Relaxed structures from a DFT study of one Zn atom on free-standing monolayer h-BN with a Stone-Wales defect

They can include metastable forms and reference structures, such as a clean host or a free molecule. Learned potentials proposed many of the starting structures, and made any amorphous part.

A slab (B36N36Zn), relaxed in r2SCAN+rVV10:
73
Lattice="14.9964 0 0 -7.4982 12.9873 0 0 0 14" pbc="T T F"
N 6.813 10.267 5.299
B 5.571 11.025 5.425
B 6.858 8.876 5.546
N 4.32 10.372 5.557
B 7.956 11.085 5.58
N 5.701 12.453 5.591
N 5.605 8.204 5.713
N 8.141 8.235 5.737
B 4.354 8.947 5.739
B 9.352 9.023 5.84
N -5.721 10.495 5.819
B 3.121 11.156 5.773
B 7.146 12.559 5.773
B 12.011 0.286 5.858
B 8.173 6.808 5.949
N 1.858 10.472 5.937
N 3.198 12.603 5.858
B 9.438 0.342 6.032
B 5.653 6.814 6.032
N -4.386 8.315 6.026
N 3.115 8.291 6.024
N 12.053 1.733 6.115
N 9.479 1.78 6.136
N 6.921 6.102 6.068
N 9.433 6.101 6.068
B 10.66 6.855 6.107
B 1.867 9.035 6.066
B -3.166 9.081 6.124
N -3.217 10.543 6.13
N -0.666 10.512 6.132
B 0.608 11.204 6.05
B -4.507 11.279 6.086
N 0.644 12.644 6.083
B 6.879 0.378 6.224
B 8.213 2.506 6.231
B 10.766 2.472 6.156
N 8.207 3.947 6.222
N 10.732 3.926 6.207
B 9.465 4.655 6.163
N -1.903 8.355 6.234
B -0.649 9.069 6.207
B -1.936 11.238 6.172
N 0.315 0.642 6.296
N 6.936 1.813 6.312
B 6.948 4.675 6.256
B 11.968 4.669 6.305
N -3.08 6.133 6.259
N 4.416 6.157 6.326
B -1.864 6.905 6.332
B 3.158 6.889 6.318
N 0.614 8.347 6.254
N -4.533 12.745 6.319
N -1.922 12.68 6.253
B 4.309 0.422 6.406
B 13.308 2.465 6.359
B 1.788 0.673 6.519
B 5.695 2.545 6.473
N -1.762 3.945 6.464
N 5.697 3.989 6.464
N -0.61 6.203 6.515
B 0.642 6.922 6.466
N -0.326 1.912 6.552
N 4.427 1.857 6.606
B 4.457 4.746 6.561
N 1.916 6.228 6.587
B -0.573 4.765 6.652
B 3.25 2.655 6.849
N 3.221 4.088 6.848
B 1.958 4.821 6.832
B 0.774 2.741 6.893
N 0.697 4.145 6.941
N 2.004 2.005 6.963
Zn 6.871 10.871 8.701

A slab (B36N36Zn), relaxed in r2SCAN+rVV10:
73
Lattice="14.9964 0 0 -7.4982 12.9873 0 0 0 14" pbc="T T F"
Zn -6.733 12.617 5.088
N 6.782 10.249 7.28
B 5.542 11.006 7.388
B 6.829 8.858 7.524
N 4.291 10.352 7.523
B 7.933 11.07 7.515
N 5.672 12.436 7.529
N 5.577 8.187 7.692
N 8.112 8.216 7.704
B 4.325 8.928 7.712
B 3.091 11.137 7.726
B 7.12 12.547 7.701
B 11.981 0.267 7.798
B 9.323 9.003 7.8
N -5.748 10.475 7.775
N 3.168 12.583 7.8
B 8.144 6.789 7.912
N 1.828 10.452 7.893
B 9.408 0.323 7.973
N 6.893 6.083 8.035
N 9.404 6.081 8.024
B 5.625 6.795 8.004
N -4.414 8.295 7.982
N 3.087 8.272 7.996
B 1.838 9.016 8.03
B 0.578 11.185 7.999
B -4.535 11.258 8.036
N 0.614 12.624 8.025
N 12.024 1.713 8.061
N 9.449 1.761 8.078
B 10.737 2.452 8.1
B 9.436 4.635 8.116
B 10.632 6.834 8.061
B -3.194 9.06 8.076
N -3.245 10.523 8.08
N -0.695 10.491 8.082
B -1.965 11.218 8.118
B 6.849 0.358 8.165
B 8.184 2.486 8.177
N 8.178 3.927 8.175
N 10.703 3.906 8.156
B 6.919 4.656 8.215
N -3.108 6.112 8.21
N -1.931 8.334 8.187
N 0.585 8.328 8.216
B -0.678 9.049 8.162
N -1.952 12.66 8.194
B 4.28 0.403 8.348
N 0.281 0.611 8.281
N 6.906 1.794 8.255
B 13.279 2.442 8.312
B 11.94 4.648 8.254
N 4.387 6.138 8.294
B -1.893 6.884 8.285
B 3.13 6.87 8.286
N -4.563 12.724 8.267
B 5.665 2.525 8.42
N -1.791 3.923 8.414
N 5.668 3.969 8.421
B 0.613 6.902 8.426
B 1.757 0.649 8.482
N 4.397 1.837 8.549
N -0.358 1.886 8.519
B 4.428 4.726 8.52
N -0.639 6.182 8.47
N 1.886 6.207 8.549
B -0.603 4.743 8.603
B 3.22 2.633 8.795
B 0.744 2.718 8.845
N 3.192 4.067 8.8
B 1.929 4.799 8.785
N 1.975 1.984 8.912
N 0.667 4.122 8.889

A slab (B36N36Zn), relaxed in r2SCAN+rVV10:
73
Lattice="14.9964 0 0 -7.4982 12.9873 0 0 0 14" pbc="T T F"
Zn 1.333 2.719 5.34
N 6.768 10.24 7.006
B 5.527 10.997 7.118
B 6.813 8.847 7.234
N 4.275 10.343 7.24
B 7.913 11.059 7.263
N 5.657 12.426 7.275
N 5.559 8.173 7.387
N 8.095 8.205 7.417
B 4.308 8.917 7.411
B 3.076 11.127 7.447
B 7.103 12.533 7.448
B 11.966 0.257 7.535
B 9.306 8.994 7.52
N -5.766 10.466 7.502
N 3.153 12.573 7.533
B 8.127 6.778 7.621
N 1.812 10.442 7.606
B 9.392 0.312 7.703
N 6.875 6.071 7.733
N 9.387 6.07 7.74
B 5.606 6.781 7.696
N -4.431 8.285 7.702
N 3.068 8.259 7.687
B 1.82 9.004 7.73
B 0.562 11.174 7.719
N 12.008 1.705 7.792
N 9.433 1.751 7.808
B 10.72 2.443 7.829
B 9.419 4.624 7.834
B 10.614 6.825 7.78
B -3.211 9.051 7.796
N -3.263 10.513 7.804
N -0.712 10.481 7.8
B -4.553 11.25 7.763
B -1.982 11.208 7.843
N 0.598 12.614 7.753
B 6.833 0.347 7.893
B 8.167 2.475 7.9
N 8.161 3.917 7.89
N 10.686 3.897 7.88
B 6.901 4.644 7.921
N -3.126 6.102 7.932
N -1.948 8.324 7.903
N 0.568 8.316 7.918
B -0.695 9.039 7.874
N -1.968 12.65 7.924
N 0.27 0.612 7.986
N 6.889 1.783 7.98
B 13.262 2.436 8.039
B 11.922 4.639 7.979
N 4.368 6.124 7.983
B -1.91 6.874 8.003
B 3.111 6.856 7.977
N -4.579 12.715 7.998
B 4.263 0.392 8.079
B 5.648 2.515 8.14
N -1.808 3.915 8.143
N 5.649 3.958 8.128
B 0.596 6.891 8.131
B 1.743 0.643 8.205
N -0.372 1.882 8.244
B 4.409 4.714 8.223
N -0.656 6.172 8.186
N 1.869 6.195 8.249
N 4.38 1.827 8.278
B -0.619 4.735 8.332
B 3.204 2.624 8.529
N 3.175 4.058 8.52
B 1.912 4.79 8.506
B 0.728 2.711 8.588
N 0.65 4.116 8.633
N 1.959 1.973 8.66

A slab (B36N36Zn), relaxed in r2SCAN+rVV10:
73
Lattice="14.9964 0 0 -7.4982 12.9873 0 0 0 14" pbc="T T F"
Zn 1.304 2.6 5.333
N 6.756 10.253 6.99
B 5.513 11.007 7.103
B 6.799 8.854 7.18
N 4.259 10.352 7.189
N 5.542 8.177 7.292
B 4.291 8.921 7.324
B 7.896 11.066 7.284
N 5.643 12.431 7.299
N 8.08 8.211 7.372
B 3.059 11.133 7.411
B 9.288 8.999 7.508
N -5.784 10.471 7.516
B 7.086 12.535 7.495
N 3.137 12.577 7.528
B 11.95 0.261 7.551
N 6.857 6.072 7.644
B 5.588 6.781 7.591
B 8.111 6.781 7.561
N 3.048 8.259 7.582
N 1.794 10.446 7.555
B 9.376 0.315 7.699
N 9.37 6.074 7.702
N -4.45 8.289 7.692
B 1.802 9.007 7.652
B 0.545 11.178 7.692
N 0.582 12.616 7.744
N 11.991 1.707 7.813
N 9.417 1.754 7.804
B 10.704 2.447 7.832
N 8.143 3.92 7.844
B 6.883 4.647 7.848
B 9.402 4.628 7.802
B 10.596 6.829 7.761
N 0.55 8.319 7.847
B -0.712 9.042 7.834
B -3.23 9.055 7.789
N -3.28 10.518 7.809
N -0.729 10.485 7.776
B -1.999 11.211 7.84
B -4.571 11.253 7.782
B 6.816 0.35 7.886
B 8.15 2.479 7.876
N 10.668 3.901 7.872
N -3.144 6.107 7.919
N 4.348 6.123 7.868
B 3.091 6.856 7.867
N -1.966 8.328 7.878
N -1.984 12.653 7.926
N 0.249 0.61 8.044
N 6.873 1.787 7.959
B 11.905 4.643 7.973
B -1.928 6.879 7.976
N -4.596 12.718 8.024
B 4.247 0.396 8.085
B 13.245 2.439 8.062
B 5.631 2.52 8.101
N -1.825 3.92 8.145
N 5.631 3.962 8.053
B 4.391 4.718 8.133
N -0.672 6.177 8.144
B 0.579 6.894 8.06
B 1.726 0.647 8.239
N 1.852 6.197 8.156
N 4.365 1.833 8.259
N -0.391 1.886 8.282
B -0.635 4.742 8.309
B 1.897 4.798 8.44
B 3.19 2.634 8.501
N 3.159 4.066 8.452
B 0.715 2.721 8.593
N 0.638 4.128 8.602
N 1.947 1.986 8.667

A slab (B36N36Zn), relaxed in r2SCAN+rVV10:
73
Lattice="14.9964 0 0 -7.4982 12.9873 0 0 0 14" pbc="T T F"
Zn -6.731 12.625 5.097
N 6.797 10.252 7.265
B 5.555 11.007 7.37
B 6.842 8.857 7.478
N 4.302 10.352 7.475
B 7.945 11.069 7.522
N 5.684 12.434 7.536
N 5.587 8.182 7.608
B 4.335 8.924 7.629
N 8.123 8.214 7.665
B 3.102 11.134 7.685
B 7.131 12.543 7.72
B 11.992 0.263 7.796
B 9.332 9 7.787
N 1.837 10.448 7.835
N -5.739 10.472 7.78
N 3.179 12.579 7.783
N 6.901 6.076 7.946
B 5.633 6.787 7.901
B 8.154 6.784 7.855
N 3.093 8.264 7.889
B 1.846 9.01 7.945
B 9.419 0.318 7.952
N 9.413 6.076 7.985
B 10.64 6.83 8.037
N -4.406 8.291 7.969
N -0.686 10.487 8.046
B 0.588 11.18 7.96
B -4.525 11.253 8.041
N 0.625 12.619 8
B 6.859 0.352 8.139
N 12.033 1.708 8.062
N 9.459 1.756 8.056
B 10.746 2.448 8.087
B 8.193 2.481 8.136
N 8.187 3.922 8.117
N 10.711 3.902 8.135
B 6.927 4.649 8.133
B 9.445 4.63 8.075
N 0.594 8.321 8.135
B -0.668 9.044 8.111
B -3.185 9.056 8.06
N -3.236 10.518 8.073
B -1.955 11.213 8.101
N 6.916 1.788 8.214
B 11.948 4.643 8.235
N -3.1 6.107 8.188
N 4.393 6.128 8.171
B -1.884 6.88 8.248
B 3.136 6.86 8.169
N -1.922 8.33 8.153
N -1.941 12.654 8.178
B 4.29 0.397 8.334
N 0.289 0.604 8.307
B 13.288 2.438 8.314
N 5.675 3.963 8.331
B 0.622 6.895 8.343
N -4.553 12.719 8.273
B 5.674 2.521 8.363
N -1.782 3.919 8.4
B 4.435 4.719 8.417
N -0.629 6.177 8.414
N 1.896 6.199 8.443
B 1.767 0.645 8.493
N 4.408 1.834 8.511
N -0.349 1.882 8.532
B -0.592 4.74 8.565
N 3.201 4.065 8.716
B 1.94 4.796 8.705
B 3.232 2.633 8.751
B 0.757 2.719 8.833
N 0.681 4.123 8.845
N 1.989 1.985 8.903

A slab (B36N36Zn), relaxed in r2SCAN+rVV10:
73
Lattice="14.9964 0 0 -7.4982 12.9873 0 0 0 14" pbc="T T F"
B 1.875 0.338 5.381
B 4.374 0.338 5.396
B 6.873 0.338 5.416
B 9.373 0.338 5.43
B 11.872 0.338 5.423
B 14.371 0.338 5.394
N -0.625 1.781 5.376
N 1.874 1.781 5.371
N 4.374 1.781 5.395
N 6.873 1.781 5.415
N 9.373 1.781 5.424
N 11.872 1.781 5.412
B 0.625 2.503 5.376
B 3.125 2.503 5.389
B 5.624 2.503 5.41
B 8.123 2.503 5.421
B 10.622 2.503 5.418
B 13.121 2.503 5.395
N -1.875 3.946 5.398
N 0.625 3.946 5.389
N 3.124 3.946 5.403
N 5.623 3.946 5.419
N 8.123 3.946 5.424
N 10.622 3.946 5.415
B -0.625 4.667 5.398
B 1.875 4.667 5.405
B 4.374 4.667 5.42
B 6.873 4.667 5.427
B 9.372 4.667 5.422
B 11.872 4.667 5.408
N -3.124 6.11 5.411
N -0.625 6.11 5.409
N 1.874 6.11 5.422
N 4.374 6.11 5.437
N 6.873 6.11 5.437
N 9.373 6.11 5.424
B -1.875 6.832 5.412
B 0.625 6.832 5.421
B 3.124 6.832 5.437
B 5.623 6.832 5.443
B 8.123 6.832 5.433
B 10.622 6.832 5.418
N -4.374 8.275 5.417
N -1.875 8.275 5.415
N 0.625 8.275 5.431
N 3.124 8.275 5.449
N 8.123 8.275 5.435
B -3.125 8.996 5.413
B -0.625 8.996 5.423
B 1.874 8.996 5.442
B 6.873 8.996 5.442
B 9.373 8.996 5.422
N -5.624 10.439 5.412
N -3.125 10.439 5.407
N -0.625 10.439 5.422
N 1.874 10.439 5.444
N 6.873 10.439 5.434
B -4.374 11.161 5.403
B -1.875 11.161 5.411
B 0.625 11.161 5.432
B 3.124 11.161 5.445
B 5.623 11.161 5.436
B 8.123 11.16 5.413
N -6.874 12.604 5.39
N -4.374 12.604 5.39
N -1.875 12.604 5.406
N 0.625 12.604 5.427
N 3.124 12.604 5.436
N 5.624 12.604 5.419
N 5.624 8.275 5.451
B 4.374 8.996 5.452
N 4.374 10.439 5.451
Zn 0.57 1.256 8.629

A slab (B36N36Zn), relaxed in r2SCAN+rVV10:
73
Lattice="14.9964 0 0 -7.4982 12.9873 0 0 0 14" pbc="T T F"
N 1.261 0.194 5.694
B -6.694 11.981 5.777
Zn 14.368 0.441 6.401
B 2.109 0.624 6.833
B 8.043 10.78 6.869
N 5.419 12.475 6.991
N -0.613 2.066 7.205
N 6.777 10.317 7.305
B 5.504 11.1 7.316
N -4.371 12.682 7.32
B 11.823 0.324 7.414
N 1.911 1.935 7.386
N -5.666 10.405 7.406
N 11.871 1.802 7.54
B 13.119 2.599 7.549
B 0.624 2.669 7.481
B -4.42 11.211 7.455
B 4.357 0.392 7.707
N 3.081 12.622 7.744
B 10.63 2.515 7.805
B 3.119 2.586 7.826
B 6.809 8.966 7.826
B 9.336 8.998 7.819
N 4.314 10.424 7.779
N -3.192 10.498 7.77
B 9.347 0.365 7.878
N 4.356 1.831 7.864
N 9.362 1.808 7.891
N -1.905 4.011 7.909
N 0.62 4.04 7.933
N 8.084 8.288 7.947
B -3.175 9.051 7.945
B -1.926 11.207 7.879
B 3.078 11.181 7.851
N -1.913 12.648 7.871
B 6.844 0.376 7.961
N 6.854 1.815 8.015
B 5.605 2.538 8.037
B 8.115 2.528 8.013
N 10.608 3.965 7.961
B -0.653 4.727 8.01
B 11.846 4.709 8.006
N -4.415 8.313 7.992
B 4.325 9.013 8.044
N -0.68 10.486 8.013
N 1.829 10.475 8.038
B 0.581 11.2 8.01
N 0.59 12.639 7.968
N 3.104 3.997 8.12
N 8.106 3.97 8.098
B 1.854 4.732 8.127
B 9.36 4.683 8.071
N 9.348 6.134 8.116
N -3.16 6.155 8.103
B 8.096 6.848 8.114
B -1.916 6.884 8.125
B 10.589 6.865 8.084
N -1.928 8.334 8.079
N 5.579 8.287 8.098
B -0.673 9.046 8.096
N 5.602 3.975 8.179
B 4.352 4.702 8.226
B 6.856 4.689 8.182
N 6.848 6.134 8.212
N -0.664 6.167 8.162
B 0.585 6.883 8.222
B 5.592 6.852 8.232
N 0.577 8.327 8.196
N 3.082 8.313 8.22
B 1.831 9.039 8.158
N 4.343 6.143 8.306
N 1.841 6.165 8.275
B 3.091 6.873 8.289

A slab (B36N36Zn), relaxed in r2SCAN+rVV10:
73
Lattice="14.9964 0 0 -7.4982 12.9873 0 0 0 14" pbc="T T F"
Zn -0.461 0.833 5.55
N -6.821 12.709 6.54
N -0.683 2.184 6.781
B 1.879 0.404 7.082
N 1.86 1.871 7.167
B 0.599 2.67 7.194
B 13.124 2.656 7.38
B 3.104 2.553 7.497
N -4.441 12.645 7.545
B 4.337 0.369 7.619
N 4.355 1.815 7.574
N 11.941 1.804 7.552
B 7.294 12.5 7.625
B 12.018 0.34 7.662
N 6.879 1.803 7.746
B 5.616 2.521 7.723
B 10.67 2.512 7.743
N 0.622 4.027 7.703
N 3.112 3.979 7.733
N 5.776 12.505 7.729
N -1.898 12.643 7.749
B 6.876 0.362 7.755
B 9.428 0.354 7.769
N 9.409 1.797 7.762
B 8.142 2.514 7.809
N -1.885 4.032 7.824
B 1.868 4.716 7.836
N 0.648 12.635 7.795
N 3.212 12.626 7.786
N 5.619 3.959 7.853
N 8.131 3.954 7.92
N 10.637 3.961 7.891
B -0.631 4.74 7.854
B 4.363 4.677 7.892
N -0.647 10.489 7.937
B -4.45 11.226 7.913
B -1.91 11.205 7.873
B 0.619 11.197 7.894
B 6.873 4.669 7.979
B 9.382 4.675 7.991
B 11.866 4.721 7.966
N 1.86 6.146 8.023
N -0.639 6.172 8.032
B -0.647 9.049 8.037
N -3.179 10.503 7.969
N 1.873 10.478 7.974
B 3.138 11.185 7.952
N 4.355 6.109 8.071
N 6.866 6.104 8.15
N 9.371 6.118 8.142
N -3.14 6.161 8.103
B 3.11 6.847 8.09
B -1.893 6.889 8.091
B 0.613 6.881 8.052
N -1.903 8.336 8.096
N 0.608 8.325 8.069
N 3.103 8.289 8.144
B 1.863 9.034 8.067
B -3.16 9.058 8.102
N 4.354 10.43 8.123
B 5.607 11.11 8.134
B 5.605 6.811 8.182
B 8.118 6.827 8.227
B 10.605 6.873 8.161
N -4.403 8.323 8.201
B 4.354 8.988 8.208
N 5.591 8.243 8.296
B 9.342 9.04 8.295
N -5.678 10.504 8.256
B 8.02 11.14 8.348
N 8.112 8.268 8.361
B 6.841 8.94 8.393
N 6.815 10.367 8.45

A slab (B36N36Zn), relaxed in r2SCAN+rVV10:
73
Lattice="14.9964 0 0 -7.4982 12.9873 0 0 0 14" pbc="T T F"
Zn -0.724 3.303 5.364
B 1.875 0.34 8.539
B 4.374 0.34 8.532
B 6.873 0.34 8.547
N 4.374 1.784 8.54
B 3.124 2.505 8.549
B 4.374 4.67 8.549
N 4.374 6.112 8.541
B 3.124 6.834 8.54
B 5.624 6.834 8.541
N 0.625 8.277 8.547
N 3.124 8.277 8.528
N 5.624 8.277 8.528
N 8.123 8.277 8.546
B -0.625 8.998 8.549
B 1.875 8.998 8.533
B 4.374 8.998 8.524
B 6.874 8.998 8.531
B 9.373 8.998 8.545
N -5.624 10.441 8.529
N -3.124 10.441 8.535
N -0.625 10.441 8.537
N 1.875 10.442 8.532
N 4.374 10.442 8.526
N 6.873 10.442 8.525
B -4.374 11.163 8.529
B -1.874 11.163 8.534
B 0.625 11.163 8.538
B 3.124 11.163 8.537
B 5.624 11.163 8.533
B 8.123 11.163 8.529
N -6.873 12.606 8.538
N -4.374 12.606 8.527
N -1.874 12.606 8.533
N 0.625 12.606 8.549
B 9.373 0.34 8.566
B 11.872 0.34 8.573
B 14.372 0.34 8.562
N -0.625 1.783 8.597
N 1.875 1.783 8.555
N 6.874 1.783 8.56
N 9.373 1.783 8.59
N 11.872 1.783 8.606
B 0.626 2.505 8.586
B 5.624 2.505 8.552
B 8.123 2.505 8.582
B 10.622 2.505 8.608
B 13.122 2.504 8.617
N -1.874 3.948 8.636
N 0.625 3.948 8.599
N 3.124 3.948 8.554
N 5.624 3.948 8.556
N 8.123 3.948 8.59
N 10.623 3.948 8.622
B -0.625 4.67 8.613
B 1.875 4.67 8.57
B 6.874 4.669 8.569
B 9.373 4.67 8.604
B 11.872 4.67 8.626
N -3.124 6.112 8.61
N -0.625 6.112 8.595
N 1.875 6.112 8.558
N 6.873 6.112 8.56
N 9.373 6.113 8.593
B -1.875 6.834 8.591
B 0.625 6.834 8.566
B 8.123 6.834 8.566
B 10.622 6.834 8.59
N -4.374 8.277 8.564
N -1.875 8.277 8.566
B -3.124 8.998 8.555
N 3.125 12.606 8.558
N 5.624 12.606 8.554
